Relaxed structures: Pnma CaZrO3(100) on Fm-3m PbTe(110)

2 cells of CaZrO3(100) on 3 of PbTe(110), with [010] along [1-1-2]; the film is strained by +1.1% and −0.4% in the plane and −0.3% along its normal. The learned potential PET-MAD placed the film on the substrate, for up to three pairs of terminations. DFT then relaxed up to 6 Å on each side of the interface, with the rest of the substrate held and the rest of the film rigid, and the same atoms of each slab alone.

The interface (28 Ca, 84 O, 30 Pb, 30 Te and 28 Zr atoms), relaxed in r2SCAN+rVV10:
200
Lattice="4.6017 6.5078 0 -9.2034 6.5078 0 0 0 56" pbc="T T F"
Te -6.905 6.439 7.067
Te -2.303 6.439 7.067
Te 2.298 6.439 7.067
Pb -2.302 3.416 7.244
Pb 2.299 3.416 7.244
Pb -2.302 9.924 7.244
Pb -4.602 6.506 9.174
Pb 0 6.506 9.174
Pb 4.601 6.506 9.174
Te -0.003 3.228 9.297
Te -4.604 9.736 9.297
Te -0.003 9.736 9.297
Pb -2.301 3.254 11.708
Pb 2.301 3.254 11.708
Te -6.902 6.508 11.708
Te -2.301 6.508 11.708
Te 2.301 6.508 11.708
Pb -2.301 9.762 11.708
Pb 0 0 14.009
Te -4.602 3.254 14.009
Te 0 3.254 14.009
Pb -4.602 6.508 14.009
Pb 0 6.508 14.009
Te -4.602 9.762 14.009
Pb -2.301 3.254 16.309
Pb 2.301 3.254 16.309
Te -6.902 6.508 16.309
Te -2.301 6.508 16.309
Te 2.301 6.508 16.309
Pb -2.301 9.762 16.309
Pb 0 0 18.61
Te -4.602 3.254 18.61
Te 0 3.254 18.61
Pb -4.602 6.508 18.61
Pb 0 6.508 18.61
Te -4.602 9.762 18.61
Pb -2.301 3.254 20.911
Pb 2.301 3.254 20.911
Te -6.902 6.508 20.911
Te -2.301 6.508 20.911
Te 2.301 6.508 20.911
Pb -2.301 9.762 20.911
Pb 0 0 23.212
Te -4.602 3.254 23.212
Te 0 3.254 23.212
Pb -4.602 6.508 23.212
Pb 0 6.508 23.212
Te -4.602 9.762 23.212
Pb 2.283 3.244 25.514
Te 2.321 6.548 25.532
Te -2.296 6.558 25.498
Pb -2.331 3.312 25.603
Te -6.924 6.494 25.591
Pb -2.195 9.721 25.717
Te -0.005 3.203 27.493
Pb 4.589 6.511 27.542
Pb 0.08 6.138 27.628
Te 0.216 9.541 27.996
Te -4.917 10.055 27.983
Pb -4.554 6.483 28.084
O -3.726 7.875 29.818
O 1.076 5.296 29.854
O -5.702 5.566 29.942
O -1.214 2.222 30.216
O -2.704 5.426 30.576
Ca 1.54 7.47 30.64
O -7.349 8.8 30.607
Ca -3.123 10.783 30.585
Zr 2.484 4.251 30.78
Zr -4.404 4.314 30.892
Ca -0.803 4.346 30.928
Zr 0.193 1.163 30.994
O 3.474 6.06 31.045
Zr -2.219 7.465 30.982
O -1.413 9.384 31.128
Ca -5.57 7.52 31.186
O -0.4 6.764 31.898
O -4.958 9.989 31.9
O -7.718 6.148 31.959
O -3.345 2.852 32.056
O 1.476 4.509 32.551
O -4.977 5.166 32.641
O -3.222 7.67 32.657
O -0.316 1.803 32.801
O -1.368 4.542 33.416
Ca 3.757 5.824 33.425
Ca -0.808 9.104 33.442
O -6.006 7.832 33.532
Zr -2.063 2.612 33.69
Zr -6.683 5.86 33.719
Zr 0.24 5.86 33.672
Zr -4.374 9.131 33.711
O 1.884 7.122 33.9
O -2.715 10.373 33.943
Ca 1.379 2.693 34.06
Ca -3.263 5.846 34.063
O -0.87 7.186 34.847
O -5.499 10.452 34.846
O -3.663 3.205 34.892
O -8.302 6.401 34.905
O -0.875 2.322 35.44
O 0.904 4.837 35.439
O -5.477 5.576 35.44
O -3.698 8.091 35.439
Ca 1.349 7.519 36.301
Ca -3.252 10.773 36.301
O -2.699 5.499 36.354
O -7.301 8.753 36.354
Zr 0.249 0.973 36.592
Zr -4.353 4.227 36.592
Zr 2.55 4.226 36.591
Zr -2.052 7.48 36.591
O 3.197 6.208 36.829
O -1.404 9.462 36.829
Ca -0.849 4.188 36.881
Ca -5.451 7.442 36.881
O -3.227 2.878 37.743
O -7.829 6.132 37.743
O -0.403 6.87 37.743
O -5.005 10.124 37.743
O -0.405 1.99 38.313
O 1.374 4.504 38.314
O -5.007 5.244 38.313
O -3.228 7.758 38.314
O -1.404 4.582 39.23
Ca 3.753 5.814 39.176
O -6.005 7.836 39.23
Ca -0.849 9.068 39.176
Zr -2.052 2.6 39.466
Zr -6.654 5.854 39.466
Zr 0.25 5.854 39.465
Zr -4.352 9.108 39.465
O 1.903 7.126 39.703
O -2.698 10.38 39.703
Ca 1.347 2.639 39.754
Ca -3.254 5.893 39.754
O -3.7 3.212 40.617
O -8.302 6.465 40.617
O -0.874 7.203 40.617
O -5.476 10.457 40.617
O -0.875 2.322 41.189
O 0.904 4.837 41.188
O -5.477 5.576 41.189
O -3.698 8.091 41.188
O -2.699 5.499 42.103
Ca 1.349 7.519 42.05
O -7.301 8.753 42.103
Ca -3.252 10.773 42.05
Zr 0.249 0.973 42.341
Zr -4.353 4.227 42.341
Zr 2.55 4.226 42.34
Zr -2.052 7.48 42.34
Ca -0.849 4.188 42.63
O 3.197 6.208 42.578
Ca -5.451 7.442 42.63
O -1.404 9.462 42.578
O -3.227 2.878 43.492
O -7.829 6.132 43.492
O -0.403 6.87 43.493
O -5.005 10.124 43.493
O -0.415 2.008 44.048
O 1.354 4.507 44.048
O -5.017 5.262 44.048
O -3.248 7.761 44.048
Ca 3.754 5.815 44.853
Ca -0.847 9.069 44.853
O -1.397 4.578 45.043
O -5.999 7.832 45.043
Zr -2.021 2.574 45.243
Zr -6.623 5.828 45.243
Zr 0.285 5.834 45.241
Zr -4.317 9.088 45.241
Ca 1.325 2.652 45.509
Ca -3.277 5.906 45.509
O 1.893 7.133 45.491
O -2.709 10.387 45.491
O -3.761 3.307 46.244
O -8.363 6.56 46.244
O -0.983 7.231 46.246
O -5.585 10.485 46.246
O -0.923 2.307 46.963
O 0.902 4.888 46.962
O -5.525 5.561 46.963
O -3.699 8.142 46.962
O 1.678 2.403 47.936
O -2.923 5.657 47.936
Zr 0.334 0.792 48.002
Zr -4.268 4.046 48.002
Zr 2.749 4.209 48.002
Ca 1.466 7.434 48.002
Zr -1.852 7.462 48.002
Ca -3.136 10.688 48.002
Ca -1.018 4.308 48.246
Ca -5.619 7.562 48.246
O 3.249 6.173 48.431
O -1.353 9.427 48.431
O -2.901 3.034 48.927
O -7.503 6.288 48.927
O -0.444 6.51 48.927
O -5.046 9.764 48.927

The strained slab of Pnma CaZrO3(100) alone (28 Ca, 84 O and 28 Zr atoms), relaxed in r2SCAN+rVV10:
140
Lattice="4.6017 6.5078 0 -9.2034 6.5078 0 0 0 32" pbc="T T F"
O -1.202 2.176 6.54
O 0.94 5.2 6.532
O -5.803 5.429 6.539
O -3.663 8.454 6.533
O -2.751 5.537 7.028
O -7.352 8.791 7.029
Ca 1.512 7.404 7.213
Ca -3.089 10.658 7.213
Zr 0.161 1.165 7.464
Zr 2.343 4.25 7.462
Ca -0.961 4.28 7.488
Zr -4.44 4.418 7.464
O 3.419 6.056 7.518
Ca -5.564 7.533 7.489
Zr -2.259 7.504 7.462
O -1.183 9.31 7.517
O -3.195 2.902 8.51
O -7.795 6.157 8.509
O -0.415 6.828 8.505
O -5.017 10.083 8.506
O -0.351 1.916 9.218
O 1.455 4.479 9.211
O -4.952 5.171 9.217
O -3.146 7.733 9.211
Ca 3.776 5.807 9.944
Ca -0.825 9.06 9.944
O -1.405 4.585 9.994
O -6.007 7.839 9.994
Zr -2.091 2.634 10.229
Zr -6.693 5.888 10.229
Zr 0.206 5.883 10.23
Zr -4.396 9.137 10.23
O 1.891 7.134 10.412
O -2.71 10.388 10.413
Ca 1.334 2.649 10.622
Ca -3.268 5.904 10.622
O -3.7 3.201 11.417
O -8.302 6.455 11.416
O -0.867 7.211 11.414
O -5.468 10.466 11.414
O -0.886 2.332 11.979
O 0.893 4.847 11.978
O -5.488 5.586 11.979
O -3.709 8.101 11.978
Ca 1.338 7.529 12.84
Ca -3.264 10.783 12.84
O -2.71 5.509 12.893
O -7.312 8.763 12.893
Zr 0.237 0.983 13.13
Zr -4.364 4.237 13.13
Zr 2.539 4.236 13.13
Zr -2.063 7.49 13.13
Ca -0.86 4.198 13.42
O 3.186 6.218 13.367
Ca -5.462 7.452 13.42
O -1.416 9.472 13.367
O -3.238 2.888 14.281
O -7.84 6.142 14.281
O -0.414 6.88 14.282
O -5.016 10.134 14.282
O -0.416 2 14.852
O 1.363 4.514 14.853
O -5.018 5.254 14.852
O -3.239 7.768 14.853
Ca 3.741 5.824 15.715
Ca -0.86 9.078 15.715
O -1.415 4.592 15.769
O -6.017 7.846 15.769
Zr -2.063 2.61 16.005
Zr -6.665 5.864 16.005
Zr 0.239 5.864 16.003
Zr -4.363 9.118 16.003
O 1.892 7.136 16.242
O -2.709 10.39 16.242
Ca 1.336 2.649 16.293
Ca -3.265 5.903 16.293
O -3.711 3.221 17.155
O -8.313 6.475 17.155
O -0.885 7.213 17.156
O -5.487 10.467 17.156
O -0.886 2.332 17.728
O 0.893 4.847 17.727
O -5.488 5.586 17.728
O -3.709 8.101 17.727
O -2.71 5.509 18.642
Ca 1.338 7.529 18.589
O -7.312 8.763 18.642
Ca -3.264 10.783 18.589
Zr 0.237 0.983 18.88
Zr -4.364 4.237 18.88
Zr 2.539 4.236 18.879
Zr -2.063 7.49 18.879
O 3.186 6.218 19.116
O -1.416 9.472 19.116
Ca -0.86 4.198 19.169
Ca -5.462 7.452 19.169
O -3.238 2.888 20.031
O -7.84 6.142 20.031
O -0.414 6.88 20.031
O -5.016 10.134 20.031
O -0.426 2.018 20.587
O 1.343 4.517 20.587
O -5.028 5.272 20.587
O -3.259 7.771 20.587
Ca 3.743 5.825 21.392
Ca -0.859 9.079 21.392
O -1.408 4.588 21.582
O -6.01 7.842 21.582
Zr -2.032 2.584 21.781
Zr -6.634 5.838 21.781
Zr 0.274 5.845 21.78
Zr -4.328 9.098 21.78
Ca 1.314 2.662 22.048
Ca -3.288 5.916 22.048
O 1.882 7.143 22.03
O -2.72 10.397 22.03
O -3.772 3.317 22.782
O -8.374 6.57 22.782
O -0.994 7.241 22.785
O -5.596 10.495 22.785
O -0.934 2.317 23.502
O 0.891 4.898 23.501
O -5.536 5.571 23.502
O -3.71 8.152 23.501
Zr 0.323 0.802 24.541
O 1.667 2.413 24.475
Zr -4.279 4.056 24.541
Zr 2.738 4.219 24.541
O -2.934 5.667 24.475
Ca 1.454 7.444 24.541
Zr -1.863 7.473 24.541
Ca -3.147 10.698 24.541
Ca -1.029 4.318 24.785
Ca -5.63 7.572 24.785
O 3.238 6.183 24.97
O -1.364 9.437 24.97
O -2.912 3.044 25.466
O -7.514 6.298 25.466
O -0.455 6.52 25.466
O -5.057 9.774 25.466
